Relaxed point defects in LiSiAlC2 (P21/c)

Each is one defect in a periodic cell, named by the atoms that it adds and removes. Nearby atoms may have rearranged, and its site needn't be the most stable one. Unless it was free, the lattice is the bulk crystal's, which may come from another functional.

One C vacancy (Al16C31Li16Si16, charge -4), loosely relaxed in r2SCAN:
79
Lattice="-5.7998 -6.5648 5.5903 5.7998 -6.5648 -5.5903 5.8211 -6.5648 5.652" pbc="T T T"
Si 3.768 -7.414 -3.266
C 4.072 -5.812 -2.395
Al 7.831 -9.074 -2.341
C 4.128 -8.982 -2.284
Li 5.864 -7.881 -1.524
Li 5.802 -10.715 -1.449
C 1.63 -12.21 -0.459
C 7.493 -12.249 -0.516
Al 4.898 -5.757 -0.495
C 1.501 -5.655 -0.54
Al 9.718 -12.35 -0.433
Al 3.852 -12.318 -0.423
C 7.497 -9.131 -0.375
C 1.719 -9.043 -0.381
Si 3.733 -9.012 -0.439
C 1.746 -2.533 -0.382
C 4.062 -10.594 0.45
Al 2.082 -7.238 0.414
Si 2.13 -4.211 0.385
Si 7.875 -10.71 0.478
Si 2.026 -10.649 0.514
C 4.184 -7.47 0.524
Li -0.04 -5.629 1.164
Li 0.047 -2.664 1.215
Li 0.094 -8.853 1.31
Li 5.69 -9.204 1.385
Li 0.159 -12.281 1.592
Li 5.913 -12.312 1.669
Al -2.055 -4.087 2.204
C 7.524 -10.753 2.318
C 1.605 -10.7 2.307
Al -1.932 -10.634 2.3
Si -2.12 -7.383 2.289
C 1.73 -4.197 2.252
C 7.565 -13.865 2.438
Si 3.732 -13.845 2.443
Al 3.734 -10.786 2.431
Si 3.782 -7.449 2.354
C 1.752 -7.3 2.384
C 1.716 -13.845 2.483
C 4.452 -12.389 3.238
C -1.754 -5.796 3.204
C 4.138 -5.831 3.204
Si 2.1 -5.718 3.24
Al 7.758 -15.594 3.327
C 4.134 -15.494 3.342
Al 7.755 -9.064 3.319
Al 2.005 -9.036 3.285
C -1.649 -8.912 3.298
Si 7.943 -12.288 3.383
C 4.115 -8.993 3.36
Si 1.455 -12.341 3.829
Li -0.025 -7.283 4.004
Li 0.019 -10.194 4.089
Li 5.795 -13.748 4.242
Li 5.78 -10.89 4.293
Li 5.758 -7.567 4.287
Li 5.843 -17.129 4.382
Al 3.727 -12.271 5.085
Si -2.063 -8.966 5.149
Si 3.723 -15.516 5.187
Si 3.731 -9.121 5.226
C 1.712 -9.135 5.254
C -1.696 -10.6 5.94
C 4.105 -17.146 5.999
Al 1.707 -13.801 6.02
Si 1.53 -10.937 6.007
C 4.367 -10.624 6.017
C 4.134 -13.986 6.141
C 4.159 -7.501 6.135
Al -3.849 -7.351 6.131
Al 1.983 -7.378 6.082
C -1.678 -7.435 6.155
Li -0.07 -8.838 7.029
Li 0.119 -12.433 7.543
Al -1.892 -10.638 7.896
C 1.639 -10.727 7.974
C 1.713 -13.876 8.08
Si 2.064 -12.27 8.97

One C vacancy (Al16C31Li16Si16, charge +2), loosely relaxed in r2SCAN:
79
Lattice="-5.7998 -6.5648 5.5903 5.7998 -6.5648 -5.5903 5.8211 -6.5648 5.652" pbc="T T T"
Si 3.743 -7.426 -3.242
C 4.086 -5.822 -2.397
Al 7.766 -9.059 -2.284
C 4.164 -8.945 -2.265
Li 5.764 -7.405 -1.475
Li 5.826 -10.648 -1.27
C 1.645 -12.22 -0.515
C 7.465 -12.246 -0.485
C 1.644 -5.684 -0.517
Al 3.848 -12.331 -0.447
Al 9.676 -12.32 -0.43
C 1.69 -9.1 -0.387
Si 3.743 -8.997 -0.441
Al 3.833 -5.789 -0.444
C 1.643 -2.543 -0.381
C 7.503 -9.101 -0.349
C 4.089 -10.591 0.419
Si 2.05 -10.679 0.485
Si 7.858 -10.7 0.52
Al 1.916 -7.375 0.493
Si 2.036 -4.133 0.463
C 4.135 -7.472 0.55
Li 5.787 -9.043 1.263
Li -0.036 -9.034 1.384
Li 5.853 -12.364 1.48
Li 0.037 -12.258 1.528
Li 0.034 -5.785 1.538
Li 0.114 -2.458 1.495
C 7.451 -10.754 2.342
C 1.665 -10.734 2.34
Al -1.97 -10.632 2.335
Si -2.083 -7.411 2.334
C 1.649 -4.186 2.295
Al -1.922 -4.059 2.336
Si 3.748 -13.982 2.359
C 1.701 -13.883 2.418
C 7.538 -13.913 2.411
Al 3.88 -10.657 2.356
Si 3.746 -7.394 2.363
C 1.706 -7.331 2.466
C 4.115 -12.392 3.219
C -1.715 -5.809 3.188
C 4.115 -5.814 3.224
Al 7.767 -15.621 3.332
Si 2.076 -12.29 3.276
Si 7.873 -12.304 3.296
Al 7.723 -9.047 3.333
C -1.669 -8.941 3.321
Si 2.062 -5.71 3.287
C 4.151 -15.518 3.351
Al 1.98 -9.06 3.369
C 4.116 -8.949 3.364
Li -0.087 -7.265 4.039
Li 5.88 -7.18 4.041
Li 5.779 -13.983 4.168
Li -0.046 -10.841 4.226
Li 5.958 -10.823 4.226
Li 5.83 -17.185 4.379
C 1.662 -12.198 5.093
Si -2.029 -9.003 5.143
Si 3.755 -15.563 5.188
Al 3.899 -12.349 5.155
Si 4.158 -8.987 5.163
C 4.099 -17.161 6.046
C -1.705 -10.6 5.994
C 4.085 -10.571 6.016
Al 1.939 -13.911 6.109
Si 2.106 -10.698 6.083
C -1.65 -7.47 6.123
C 4.125 -7.48 6.149
Al -3.876 -7.363 6.055
Al 1.996 -7.392 6.053
C 4.141 -14.021 6.164
Li 0.025 -12.276 7.085
Li -0.098 -9.006 7.098
C 1.694 -10.709 7.89
Al -1.941 -10.646 7.94
C 1.702 -13.862 8.051
Si 2.08 -12.258 8.892

One C vacancy (Al16C31Li16Si16, charge -2), loosely relaxed in r2SCAN:
79
Lattice="-5.7998 -6.5648 5.5903 5.7998 -6.5648 -5.5903 5.8211 -6.5648 5.652" pbc="T T T"
Si 3.733 -7.413 -3.26
C 4.122 -5.804 -2.406
Al 7.789 -9.084 -2.316
C 4.12 -8.939 -2.255
Li 5.807 -7.493 -1.658
Li 5.772 -10.653 -1.394
Al 3.893 -12.324 -0.458
C 1.657 -12.237 -0.473
C 7.449 -12.242 -0.474
C 1.681 -5.674 -0.512
Al 9.646 -12.338 -0.409
Si 3.732 -9.006 -0.42
C 7.513 -8.996 -0.366
Al 4.033 -5.783 -0.422
C 1.74 -2.517 -0.449
C 1.705 -9.102 -0.322
C 4.105 -10.599 0.426
Si 2.072 -4.128 0.443
Si 2.06 -10.713 0.517
Si 7.847 -10.651 0.485
Al 1.956 -7.338 0.512
C 4.121 -7.491 0.592
Li 5.841 -8.9 1.269
Li 0.061 -2.519 1.29
Li -0.023 -8.933 1.352
Li 0.018 -5.552 1.371
Li 0.107 -12.356 1.544
Li 5.916 -12.344 1.535
Si -2.107 -7.358 2.249
Al -1.999 -4.048 2.221
C 1.745 -13.962 2.339
Si 3.792 -13.986 2.342
C 1.68 -10.81 2.344
C 7.491 -10.741 2.325
Al -1.948 -10.627 2.292
C 1.698 -4.21 2.297
Al 3.905 -10.682 2.375
Si 3.726 -7.466 2.417
C 7.535 -13.864 2.46
C 1.702 -7.365 2.478
C 4.187 -12.41 3.233
C -1.741 -5.788 3.177
C 4.096 -5.848 3.236
C 4.155 -15.52 3.344
Si 2.081 -12.42 3.338
Si 7.901 -12.275 3.333
Al 7.759 -9.016 3.26
C -1.655 -8.913 3.26
Si 2.047 -5.74 3.289
Al 7.737 -15.584 3.381
Al 1.982 -9.138 3.359
C 4.135 -8.992 3.392
Li -0.079 -7.338 3.978
Li 5.71 -13.806 4.238
Li -0.004 -10.656 4.179
Li 5.724 -7.481 4.265
Li 5.842 -17.167 4.382
Li 5.93 -10.643 4.37
Si -2.047 -8.982 5.101
Si 3.722 -15.482 5.18
Al 3.89 -12.156 5.235
C 1.763 -9.324 5.309
Si 3.813 -9.141 5.264
Al 1.813 -13.523 5.914
C 4.062 -17.125 5.999
C -1.747 -10.565 5.997
Al -3.819 -7.373 6.031
C 4.199 -13.961 6.112
C 4.619 -10.541 6.076
C -1.607 -7.457 6.099
Al 1.953 -7.449 6.09
Si 1.646 -11.048 6.212
C 4.112 -7.484 6.152
Li -0.034 -9.081 6.951
Li -0.038 -12.49 7.398
Al -1.933 -10.661 7.948
C 1.714 -13.826 7.98
C 1.64 -10.7 8.054
Si 2.072 -12.261 8.951

One C vacancy (Al16C31Li16Si16, charge -3, atomic moments summing to 0.4 μB), relaxed in r2SCAN:
79
Lattice="-5.7998 -6.5648 5.5903 5.7998 -6.5648 -5.5903 5.8211 -6.5648 5.652" pbc="T T T"
Si 3.751 -7.419 -3.261
C 4.062 -5.808 -2.405
Al 7.829 -9.076 -2.349
C 4.123 -8.975 -2.27
Li 5.859 -7.847 -1.534
Li 5.811 -10.706 -1.434
C 1.629 -12.221 -0.451
C 7.481 -12.249 -0.509
Al 4.781 -5.755 -0.502
C 1.505 -5.661 -0.533
Al 3.871 -12.319 -0.421
Al 9.679 -12.347 -0.436
C 7.493 -9.096 -0.386
Si 3.734 -9.011 -0.428
C 1.744 -2.533 -0.394
C 1.721 -9.061 -0.34
Al 2.068 -7.247 0.431
Si 2.125 -4.207 0.385
Si 2.038 -10.68 0.528
Si 7.863 -10.692 0.48
C 4.066 -10.593 0.457
C 4.187 -7.463 0.532
Li -0.033 -5.602 1.178
Li 0.063 -2.651 1.218
Li 0.055 -8.843 1.319
Li 5.729 -9.135 1.352
Li 0.064 -12.317 1.472
Li 5.931 -12.316 1.647
Al -2.034 -4.078 2.224
C 1.623 -10.766 2.347
C 7.516 -10.746 2.317
Al -1.944 -10.628 2.298
Si -2.121 -7.373 2.296
C 1.727 -4.202 2.252
C 1.715 -13.867 2.446
Si 3.763 -13.856 2.427
C 7.556 -13.874 2.448
Al 3.805 -10.771 2.427
Si 3.772 -7.451 2.366
C 1.745 -7.324 2.402
C 4.47 -12.392 3.226
C -1.752 -5.792 3.209
C 4.127 -5.833 3.209
Si 2.086 -5.725 3.243
C 4.136 -15.495 3.335
Al 2.007 -9.066 3.306
Al 7.744 -9.055 3.31
C -1.643 -8.907 3.292
Al 7.75 -15.592 3.361
Si 7.929 -12.287 3.38
C 4.117 -8.994 3.365
Si 1.535 -12.327 3.602
Li -0.036 -7.287 4.002
Li -0.003 -10.211 4.147
Li 5.799 -13.737 4.232
Li 5.816 -10.861 4.3
Li 5.743 -7.541 4.29
Li 5.837 -17.152 4.387
Al 3.755 -12.236 5.072
Si -2.063 -8.967 5.141
Si 3.72 -15.515 5.175
Si 3.748 -9.123 5.234
C 1.719 -9.193 5.269
C -1.701 -10.597 5.94
C 4.098 -17.142 5.997
Al 1.809 -13.753 6.025
C 4.397 -10.611 6.033
C 4.085 -13.971 6.131
Si 1.585 -10.967 6.109
C 4.144 -7.494 6.138
Al -3.838 -7.359 6.11
C -1.665 -7.441 6.147
Al 1.97 -7.401 6.089
Li -0.069 -8.864 7.045
Li 0.086 -12.466 7.528
Al -1.897 -10.645 7.899
C 1.628 -10.721 8.016
C 1.708 -13.859 8.071
Si 2.063 -12.267 8.982

One C vacancy (Al16C31Li16Si16, charge -5, atomic moments summing to 0.4 μB), loosely relaxed in r2SCAN:
79
Lattice="-5.7998 -6.5648 5.5903 5.7998 -6.5648 -5.5903 5.8211 -6.5648 5.652" pbc="T T T"
Si 3.767 -7.406 -3.263
C 4.044 -5.805 -2.387
Al 7.832 -9.08 -2.342
C 4.127 -8.981 -2.291
Li 5.79 -10.716 -1.468
Li 5.861 -7.897 -1.512
C 7.501 -12.26 -0.514
C 1.64 -12.205 -0.452
C 1.483 -5.66 -0.543
Al 4.936 -5.74 -0.494
Al 3.856 -12.315 -0.425
Al 9.719 -12.347 -0.43
C 7.494 -9.138 -0.375
C 1.728 -9.034 -0.376
Si 3.735 -9.007 -0.443
C 1.739 -2.514 -0.39
C 4.071 -10.59 0.444
Al 2.088 -7.23 0.414
Si 2.102 -4.203 0.377
Si 7.874 -10.714 0.478
Si 2.032 -10.641 0.518
C 4.186 -7.464 0.52
Li -0.054 -5.614 1.145
Li 0.054 -2.633 1.218
Li 0.097 -8.846 1.315
Li 5.699 -9.203 1.382
Li 0.166 -12.286 1.622
Li 5.913 -12.327 1.661
Al -2.071 -4.086 2.169
C 1.619 -10.686 2.302
C 7.519 -10.747 2.315
Al -1.939 -10.635 2.303
Si -2.127 -7.375 2.288
C 1.724 -4.201 2.255
C 7.562 -13.871 2.43
Si 3.738 -13.842 2.445
Al 3.735 -10.789 2.429
Si 3.79 -7.448 2.351
C 1.756 -7.303 2.388
C 1.713 -13.864 2.469
C 4.458 -12.385 3.24
C -1.754 -5.789 3.199
C 4.138 -5.827 3.205
Si 2.098 -5.72 3.24
Al 7.756 -15.591 3.333
C 4.131 -15.498 3.34
Al 7.752 -9.058 3.315
Al 2.024 -9.039 3.296
C -1.65 -8.91 3.295
Si 7.929 -12.29 3.381
C 4.132 -8.989 3.352
Si 1.438 -12.418 3.842
Li -0.029 -7.292 4.005
Li 0.052 -10.215 4.08
Li 5.767 -13.725 4.265
Li 5.774 -10.896 4.287
Li 5.764 -7.58 4.303
Li 5.841 -17.119 4.365
Al 3.67 -12.22 5.093
Si -2.072 -8.969 5.148
Si 3.717 -15.51 5.186
Si 3.764 -9.128 5.23
C 1.736 -9.165 5.263
C -1.751 -10.613 5.923
C 4.105 -17.141 6.001
Al 1.736 -13.784 6.013
Si 1.48 -10.996 6.038
C 4.455 -10.598 6.012
C 4.109 -13.971 6.135
C 4.168 -7.491 6.137
C -1.666 -7.434 6.15
Al 1.995 -7.398 6.076
Al -3.849 -7.346 6.128
Li -0.044 -8.871 7.025
Li 0.118 -12.444 7.564
Al -1.901 -10.641 7.88
C 1.622 -10.721 8.011
C 1.714 -13.87 8.082
Si 2.067 -12.259 8.976

One C vacancy (Al16C31Li16Si16, charge +1, atomic moments summing to 0.4 μB), loosely relaxed in r2SCAN:
79
Lattice="-5.7998 -6.5648 5.5903 5.7998 -6.5648 -5.5903 5.8211 -6.5648 5.652" pbc="T T T"
Si 3.752 -7.433 -3.269
C 4.084 -5.83 -2.413
Al 7.763 -9.057 -2.288
C 4.149 -8.955 -2.277
Li 5.777 -7.398 -1.464
Li 5.815 -10.665 -1.319
C 1.655 -12.229 -0.471
C 7.492 -12.236 -0.499
Si 3.745 -9.001 -0.451
Al 3.856 -5.782 -0.464
C 1.643 -5.685 -0.54
Al 3.849 -12.332 -0.431
Al 9.698 -12.308 -0.437
C 1.699 -9.097 -0.384
C 1.686 -2.543 -0.379
C 7.509 -9.107 -0.348
C 4.089 -10.589 0.425
Si 2.056 -10.67 0.508
Si 7.871 -10.702 0.505
C 4.151 -7.465 0.523
Al 1.938 -7.365 0.476
Si 2.048 -4.141 0.454
Li 5.769 -9.075 1.291
Li 0.007 -9.012 1.429
Li 0.047 -2.486 1.432
Li 5.891 -12.395 1.454
Li 0.027 -12.294 1.501
Li 0.03 -5.794 1.529
C 7.464 -10.76 2.327
Al -1.952 -10.634 2.328
Si -2.081 -7.411 2.343
Si 3.772 -7.397 2.338
C 1.653 -4.18 2.284
Al -1.987 -4.069 2.323
Si 3.751 -13.967 2.371
C 1.71 -13.876 2.43
C 7.553 -13.925 2.363
C 1.681 -10.7 2.378
Al 3.882 -10.644 2.367
C 1.731 -7.309 2.432
C 4.109 -12.378 3.242
C -1.713 -5.809 3.2
C 4.125 -5.811 3.21
Al 7.744 -15.62 3.328
Si 2.057 -12.281 3.296
Si 7.881 -12.314 3.273
Al 7.725 -9.066 3.334
C -1.649 -8.943 3.321
C 4.216 -8.932 3.325
Si 2.082 -5.703 3.271
C 4.154 -15.508 3.351
Al 2.01 -8.992 3.422
Li -0.06 -7.242 4.033
Li 5.845 -7.274 4.079
Li 5.742 -13.925 4.209
Li 5.905 -10.82 4.228
Li -0.019 -10.779 4.267
Li 5.86 -17.197 4.359
C 1.633 -12.257 5.111
Si -2.032 -8.999 5.143
Si 4.024 -8.947 5.136
Si 3.763 -15.554 5.187
Al 3.821 -12.323 5.18
C 4.115 -17.149 6.041
C -1.702 -10.603 5.99
C 3.976 -10.534 6.006
Al 2.024 -7.427 5.969
Al 1.926 -13.934 6.124
Si 1.957 -10.708 6.121
C -1.635 -7.47 6.135
Al -3.876 -7.37 6.078
C 4.214 -7.445 6.148
C 4.141 -14.01 6.17
Li 0.023 -12.312 7.13
Li -0.073 -8.998 7.058
Al -1.922 -10.636 7.936
C 1.653 -10.758 7.967
C 1.712 -13.879 8.072
Si 2.068 -12.283 8.939

One C vacancy (Al16C31Li16Si16, charge -1, atomic moments summing to 0.4 μB), loosely relaxed in r2SCAN:
79
Lattice="-5.7998 -6.5648 5.5903 5.7998 -6.5648 -5.5903 5.8211 -6.5648 5.652" pbc="T T T"
Si 3.735 -7.408 -3.257
C 4.123 -5.804 -2.407
Al 7.778 -9.092 -2.327
C 4.118 -8.933 -2.249
Li 5.811 -7.507 -1.613
Li 5.792 -10.652 -1.34
Al 3.887 -12.327 -0.452
C 1.652 -12.238 -0.473
C 7.45 -12.239 -0.478
C 1.691 -5.675 -0.512
Al 9.655 -12.336 -0.409
Si 3.736 -9.001 -0.414
C 7.503 -9.018 -0.376
Al 3.943 -5.79 -0.441
C 1.742 -2.538 -0.444
C 1.696 -9.098 -0.317
C 4.099 -10.598 0.426
Si 2.085 -4.131 0.447
Si 2.056 -10.713 0.517
Si 7.848 -10.66 0.483
Al 1.941 -7.345 0.517
C 4.137 -7.479 0.584
Li 5.847 -8.91 1.271
Li 0.047 -2.494 1.29
Li -0.027 -8.973 1.362
Li 0.027 -5.543 1.415
Li 0.098 -12.355 1.528
Li 5.902 -12.328 1.514
C 1.739 -13.974 2.327
Si 3.778 -13.994 2.333
C 1.668 -10.807 2.342
C 7.484 -10.739 2.319
Al -1.949 -10.63 2.292
Si -2.11 -7.356 2.274
C 1.705 -4.214 2.285
Al -1.973 -4.045 2.266
Al 3.894 -10.678 2.374
Si 3.73 -7.463 2.412
C 7.522 -13.861 2.461
C 1.702 -7.361 2.475
C 4.173 -12.414 3.225
C -1.733 -5.789 3.186
C 4.1 -5.848 3.236
C 4.16 -15.522 3.338
Si 2.057 -12.428 3.313
Si 7.884 -12.27 3.32
Al 7.762 -9.023 3.266
C -1.654 -8.914 3.256
Si 2.059 -5.739 3.287
Al 7.748 -15.572 3.392
Al 1.97 -9.131 3.354
C 4.134 -8.991 3.39
Li -0.067 -7.331 3.994
Li 5.727 -13.865 4.171
Li -0.005 -10.676 4.184
Li 5.721 -7.462 4.236
Li 5.843 -17.163 4.388
Li 5.935 -10.599 4.369
Si -2.029 -8.992 5.098
Si 3.71 -15.504 5.163
Al 3.945 -12.182 5.191
C 1.758 -9.282 5.308
Si 3.793 -9.113 5.251
C 4.07 -17.123 6.002
Al 1.898 -13.604 5.95
C -1.703 -10.581 5.987
Al -3.822 -7.381 6.02
C 4.104 -13.949 6.103
C 4.54 -10.552 6.075
C -1.611 -7.465 6.096
Al 1.951 -7.425 6.095
C 4.115 -7.481 6.156
Si 1.753 -10.955 6.253
Li -0.027 -9.048 6.957
Li -0.035 -12.486 7.356
Al -1.916 -10.663 7.943
C 1.706 -13.829 7.997
C 1.646 -10.691 8.073
Si 2.064 -12.263 8.959

One Al vacancy (Al15C32Li16Si16, charge -3), relaxed in r2SCAN:
79
Lattice="-5.7998 -6.5648 5.5903 5.7998 -6.5648 -5.5903 5.8211 -6.5648 5.652" pbc="T T T"
Si 3.717 -7.416 -3.273
C 4.089 -5.826 -2.41
Al 7.746 -9.06 -2.292
C 4.12 -8.951 -2.279
Li 5.765 -7.414 -1.497
Li 5.856 -10.673 -1.294
Al 3.926 -12.356 -0.457
C 1.644 -12.261 -0.535
C 7.455 -12.213 -0.487
Al 3.935 -5.758 -0.457
C 1.651 -5.644 -0.525
Al 9.642 -12.347 -0.426
C 1.718 -9.116 -0.376
C 7.517 -9.096 -0.354
Si 3.732 -9.014 -0.437
C 1.723 -2.534 -0.397
C 4.085 -10.605 0.445
Si 2.047 -10.749 0.47
Si 7.874 -10.69 0.503
C 4.132 -7.473 0.546
Al 1.972 -7.33 0.465
Si 2.057 -4.128 0.473
Li -0.11 -2.46 1.19
Li 0.047 -12.315 1.479
Li 5.663 -9.034 1.46
Li 0.07 -5.815 1.518
Li 5.725 -12.115 1.616
Li 0.518 -9.026 1.764
C 1.608 -10.856 2.238
C 7.493 -10.74 2.326
Al -1.874 -10.627 2.323
Si -2.018 -7.416 2.336
C 1.648 -4.153 2.302
Al -1.955 -4.069 2.302
Si 3.747 -13.964 2.379
C 1.694 -13.913 2.427
Al 3.636 -10.515 2.435
Si 3.622 -7.489 2.424
C 1.706 -7.243 2.367
C 7.498 -13.86 2.491
C 4.067 -12.352 3.222
C -1.721 -5.799 3.182
C 4.086 -5.83 3.228
Al 7.73 -15.625 3.327
Si 2.028 -12.302 3.259
Si 7.881 -12.26 3.322
Al 7.731 -9.058 3.315
C -1.599 -8.942 3.324
Si 2.048 -5.712 3.255
C 4.161 -15.503 3.362
C 4.319 -8.928 3.364
Li 0.416 -7.786 4
Li 0.476 -10.368 4.05
Li 5.72 -7.412 4.142
Li 5.799 -13.901 4.177
Li 5.713 -10.56 4.283
Li 5.854 -17.258 4.382
C 1.647 -12.227 5.104
Si -2.029 -9.001 5.141
Si 3.598 -8.988 5.08
Si 3.795 -15.553 5.199
Al 3.838 -12.313 5.165
C 1.676 -9.073 5.321
C 4.094 -17.167 6.024
C -1.724 -10.591 6.024
C 4.064 -10.57 6.014
Al 1.941 -13.919 6.098
Si 2.024 -10.666 6.108
C -1.674 -7.471 6.148
C 4.112 -7.467 6.146
Al -3.849 -7.364 6.068
Al 1.9 -7.341 6.132
C 4.149 -14.005 6.155
Li -0.014 -9.043 6.886
Li -0.015 -12.398 7.194
C 1.638 -10.768 7.943
C 1.746 -13.886 8.04
Al -1.927 -10.645 7.966
Si 2.081 -12.297 8.905

One Si vacancy (Al16C32Li16Si15, charge -4), relaxed in r2SCAN:
79
Lattice="-5.7998 -6.5648 5.5903 5.7998 -6.5648 -5.5903 5.8211 -6.5648 5.652" pbc="T T T"
Si 3.813 -7.416 -3.265
C 4.175 -5.82 -2.4
Al 7.749 -9.068 -2.32
C 4.146 -8.965 -2.281
Li 5.839 -10.624 -1.268
C 1.652 -12.202 -0.487
C 7.478 -12.236 -0.49
C 1.688 -5.656 -0.53
Al 9.772 -12.352 -0.416
Al 3.834 -12.309 -0.434
C 1.694 -9.033 -0.436
Si 3.756 -8.989 -0.448
Al 3.99 -5.765 -0.447
C 1.711 -2.557 -0.421
C 7.503 -9.125 -0.35
C 4.063 -10.58 0.437
Si 7.899 -10.713 0.498
Si 2.006 -10.613 0.475
Al 1.968 -7.322 0.471
Si 2.069 -4.135 0.46
C 4.121 -7.467 0.56
Li -0.153 -5.732 1.245
Li 0.071 -9.002 1.313
Li 0.089 -2.396 1.358
Li 5.611 -9.25 1.47
Li 5.791 -12.319 1.623
Li 0.496 -12.321 1.835
C 1.554 -10.558 2.207
C 1.694 -14.009 2.342
C 7.514 -10.764 2.314
Al -1.811 -10.641 2.311
Si -2.092 -7.403 2.324
C 1.662 -4.207 2.295
Al -1.966 -4.08 2.311
Si 3.602 -13.87 2.421
C 7.596 -13.852 2.433
Al 3.592 -10.805 2.429
Si 3.741 -7.435 2.382
C 1.698 -7.283 2.423
C 4.362 -12.407 3.221
C -1.738 -5.811 3.197
C 4.115 -5.828 3.221
Al 7.776 -15.575 3.31
Si 7.919 -12.272 3.31
Al 7.782 -9.102 3.315
Al 1.907 -9.023 3.281
C -1.662 -8.93 3.3
Si 2.055 -5.713 3.277
C 4.132 -15.502 3.359
C 4.104 -8.989 3.35
Li 0.441 -13.578 3.991
Li 0.483 -10.975 4.047
Li 5.702 -13.844 4.132
Li -0.063 -7.337 4.123
Li 5.695 -10.913 4.216
Li 5.808 -7.539 4.174
Li 5.867 -17.119 4.318
Al 3.549 -12.359 4.992
Si -2.037 -8.988 5.136
Si 3.737 -15.548 5.175
C 1.699 -9.111 5.249
Si 3.727 -9.055 5.179
C 1.519 -12.266 5.337
C 4.11 -17.157 6.012
C 4.038 -10.656 6.019
C -1.724 -10.579 6.019
C 4.088 -14.013 6.149
C 4.173 -7.503 6.139
Al -3.843 -7.383 6.061
C -1.663 -7.442 6.119
Al 1.978 -7.358 6.085
Al 1.859 -13.955 6.173
Si 1.978 -10.733 6.155
Li -0.119 -8.914 6.972
Li 0.095 -12.306 7.146
C 1.639 -10.714 7.996
Al -1.931 -10.632 7.96
C 1.699 -13.9 8.123
Si 2.044 -12.275 8.945

One Si vacancy (Al16C32Li16Si15, charge -3, atomic moments summing to 0.5 μB), loosely relaxed in r2SCAN:
79
Lattice="-5.7998 -6.5648 5.5903 5.7998 -6.5648 -5.5903 5.8211 -6.5648 5.652" pbc="T T T"
Si 3.797 -7.415 -3.263
C 4.176 -5.821 -2.393
Al 7.768 -9.068 -2.261
C 4.157 -8.959 -2.281
Li 6.14 -7.053 -1.595
Li 5.841 -10.616 -1.27
C 1.646 -12.185 -0.498
C 7.475 -12.234 -0.481
C 1.687 -5.652 -0.517
Al 3.87 -12.302 -0.442
Al 9.742 -12.349 -0.415
C 1.698 -9.036 -0.433
Si 3.761 -8.983 -0.449
Al 3.977 -5.761 -0.438
C 1.709 -2.536 -0.38
C 7.504 -9.123 -0.323
C 4.071 -10.577 0.435
Si 7.895 -10.714 0.513
Si 2.027 -10.617 0.465
Al 1.965 -7.327 0.477
Si 2.07 -4.129 0.472
C 4.124 -7.464 0.562
Li -0.155 -5.738 1.247
Li 0.052 -9.009 1.307
Li 0.042 -2.42 1.329
Li 5.629 -9.222 1.459
Li 0.323 -12.302 1.629
Li 5.828 -12.299 1.635
C 1.568 -10.608 2.203
C 1.739 -13.982 2.339
C 7.525 -10.756 2.334
Al -1.847 -10.636 2.326
Si -2.091 -7.403 2.331
C 1.655 -4.179 2.305
Al -1.964 -4.076 2.309
Si 3.696 -13.883 2.409
C 7.593 -13.851 2.44
Al 3.619 -10.798 2.423
Si 3.736 -7.436 2.382
C 1.688 -7.287 2.427
C 4.373 -12.406 3.227
C -1.737 -5.808 3.196
C 4.1 -5.829 3.225
Al 7.772 -15.578 3.311
Si 7.92 -12.274 3.323
Al 7.772 -9.084 3.341
Al 1.906 -9.046 3.287
C 4.101 -8.988 3.349
C -1.665 -8.931 3.308
Si 2.049 -5.708 3.285
C 4.126 -15.507 3.364
Li 0.461 -11.055 3.999
Li -0.05 -7.353 4.099
Li 5.724 -13.831 4.162
Li 5.704 -10.905 4.246
Li 5.788 -7.499 4.168
Li 5.87 -17.142 4.328
Al 3.564 -12.363 5.004
Si -2.024 -8.995 5.14
Si 3.749 -15.545 5.193
Si 3.727 -9.051 5.179
C 1.531 -12.28 5.317
C 1.7 -9.109 5.251
C 4.116 -17.159 6.024
C 4.046 -10.653 6.017
C -1.723 -10.579 6.027
Al -3.819 -7.335 6.021
Si 1.98 -10.738 6.138
C 4.18 -7.496 6.143
C -1.658 -7.444 6.116
Al 1.97 -7.359 6.09
Al 1.863 -13.951 6.181
C 4.103 -14.013 6.158
Li -0.08 -8.96 6.954
Li 0.091 -12.313 7.139
C 1.639 -10.714 7.984
Al -1.929 -10.636 7.964
C 1.696 -13.897 8.127
Si 2.048 -12.27 8.936
